Relaxed point defects in Y2Zr3Si4 (P21/c)

Each is one defect in a periodic cell, named by the atoms that it adds and removes. Nearby atoms may have rearranged, and its site needn't be the most stable one. Unless it was free, the lattice is the bulk crystal's, which may come from another functional.

One Y vacancy (Si24Y11Zr18), relaxed in r2SCAN:
53
Lattice="-2.1961 -7.3319 6.7687 7.3243 -7.3319 0.0074 2.9321 0 13.5448" pbc="T T T"
Zr 4.947 -6.007 1.694
Zr 1.258 -2.369 1.683
Si 6.412 -8.249 2.515
Si 3.446 -3.886 2.531
Zr -1.088 -3.655 3.392
Y 3.793 -8.608 3.894
Si 5.95 -6.48 4.216
Si 1.699 -3.416 4.266
Zr 7.518 -8.599 5.046
Zr 3.87 -5.001 5.069
Si 5.366 -10.086 5.915
Si 2.33 -7.099 5.916
Y 0.211 -4.919 6.308
Zr -2.173 -7.308 6.823
Zr 5.149 -7.331 6.764
Y 2.714 -9.712 7.28
Y 2.72 -2.42 7.296
Si 4.878 -11.855 7.629
Si 4.921 -4.559 7.621
Si 0.593 -7.551 7.671
Si 7.916 -7.571 7.667
Zr 2.795 -5.994 8.442
Zr 6.395 -9.661 8.479
Si 4.252 -8.23 9.298
Si 1.248 -3.888 9.279
Y 6.44 -6.06 9.654
Zr 4.056 -11.018 10.139
Zr 4.026 -3.672 10.162
Y 1.586 -8.567 10.656
Y 8.956 -8.586 10.676
Si 6.858 -10.732 11.032
Si 3.787 -6.452 11.008
Zr 5.295 -8.667 11.842
Zr 1.614 -5.027 11.824
Si 3.162 -10.114 12.667
Si 7.47 -7.093 12.68
Si 3.143 -2.784 12.689
Si 0.179 -7.133 12.791
Y 5.363 -12.297 13.015
Y 5.328 -4.936 13.027
Zr 2.93 -7.336 13.542
Y 7.822 -9.742 14.043
Si 5.707 -7.562 14.399
Si 2.689 -4.567 14.394
Zr 4.206 -9.68 15.231
Zr 0.571 -6.019 15.27
Si 6.372 -11.239 16.065
Si 2.077 -8.227 16.084
Y 4.25 -6.052 16.414
Si 4.614 -10.765 17.8
Si 1.624 -6.434 17.812
Zr 6.81 -12.323 18.628
Zr 3.088 -8.66 18.646

One Zr vacancy (Si24Y12Zr17), relaxed in r2SCAN:
53
Lattice="-2.1961 -7.3319 6.7687 7.3243 -7.3319 0.0074 2.9321 0 13.5448" pbc="T T T"
Zr 5.027 -6.03 1.615
Zr 1.237 -2.29 1.641
Si 3.431 -3.921 2.498
Si 6.437 -8.234 2.595
Zr -1.098 -3.666 3.384
Y 3.815 -8.598 3.913
Si 6 -6.438 4.241
Si 1.665 -3.441 4.235
Zr 7.495 -8.655 5.091
Zr 3.857 -4.994 5.073
Si 5.36 -10.09 5.92
Si 2.333 -7.093 5.91
Y 0.156 -4.992 6.26
Zr 5.137 -7.319 6.776
Y 2.723 -9.721 7.266
Y 2.707 -2.4 7.288
Si 4.861 -11.762 7.643
Si 4.911 -4.552 7.627
Si 0.717 -7.612 7.72
Si 7.916 -7.559 7.65
Zr 6.4 -9.654 8.484
Zr 2.771 -5.986 8.469
Si 4.262 -8.212 9.309
Si 1.245 -3.887 9.3
Y -0.921 -6.082 9.58
Y 6.46 -6.053 9.671
Zr 4.017 -11.01 10.159
Zr 4.043 -3.654 10.162
Y 1.601 -8.61 10.65
Y 8.982 -8.581 10.741
Si 6.815 -10.776 11.021
Si 3.799 -6.452 11.012
Zr 1.661 -5.01 11.836
Zr 5.289 -8.678 11.852
Si 7.343 -7.052 12.601
Si 3.15 -10.112 12.694
Si 0.145 -7.105 12.671
Si 3.2 -2.901 12.678
Y 5.354 -12.264 13.033
Y 5.337 -4.942 13.055
Zr 2.923 -7.345 13.545
Y 7.904 -9.672 14.061
Si 5.727 -7.571 14.41
Si 2.7 -4.574 14.401
Zr 4.204 -9.67 15.248
Zr 0.566 -6.009 15.23
Si 6.395 -11.223 16.086
Si 2.061 -8.226 16.08
Y 4.246 -6.066 16.408
Si 1.623 -6.43 17.726
Si 4.63 -10.743 17.823
Zr 6.823 -12.374 18.68
Zr 3.033 -8.634 18.705

One Si vacancy (Si23Y12Zr18, net moment 1.9 μB), relaxed in r2SCAN:
53
Lattice="-2.1961 -7.3319 6.7687 7.3243 -7.3319 0.0074 2.9321 0 13.5448" pbc="T T T"
Zr 4.956 -6.014 1.702
Zr 1.258 -2.333 1.699
Si 3.421 -3.902 2.515
Si 6.463 -8.209 2.557
Zr 6.225 -10.999 3.4
Y 3.815 -8.608 3.914
Si 6.005 -6.439 4.255
Si 1.69 -3.431 4.257
Zr 7.498 -8.65 5.09
Zr 3.865 -5.002 5.076
Si 5.365 -10.106 5.939
Si 2.346 -7.104 5.905
Y 0.224 -4.943 6.266
Zr 5.13 -14.661 6.781
Zr 5.145 -7.343 6.786
Y 2.712 -9.735 7.282
Y 2.727 -2.382 7.254
Si 4.905 -11.897 7.646
Si 0.593 -7.566 7.644
Si 7.905 -7.56 7.637
Si 4.919 -4.558 7.634
Zr 2.798 -6.018 8.445
Zr 6.437 -9.709 8.501
Si 1.284 -3.929 9.221
Si 4.272 -8.257 9.311
Y -0.878 -6.046 9.632
Y 6.445 -6.086 9.673
Zr 3.972 -10.996 10.147
Zr 4.025 -3.662 10.158
Y 8.943 -8.611 10.644
Y 1.617 -8.587 10.656
Si 3.795 -6.444 11.021
Zr 1.665 -4.944 11.811
Zr 5.279 -8.662 11.883
Si 3.164 -10.114 12.682
Si 7.473 -7.125 12.672
Si 0.143 -7.049 12.656
Si 3.139 -2.758 12.684
Y 5.324 -12.248 13.047
Y 5.335 -4.94 13.039
Zr 2.93 -7.318 13.531
Y 7.852 -9.692 14.15
Si 5.707 -7.56 14.413
Si 2.693 -4.548 14.389
Zr 4.202 -9.675 15.236
Zr 0.565 -6.003 15.228
Si 6.367 -11.235 16.094
Si 2.059 -8.221 16.066
Y 4.237 -6.057 16.419
Si 4.613 -10.767 17.808
Si 1.605 -6.439 17.785
Zr 6.796 -12.329 18.641
Zr 3.093 -8.651 18.625
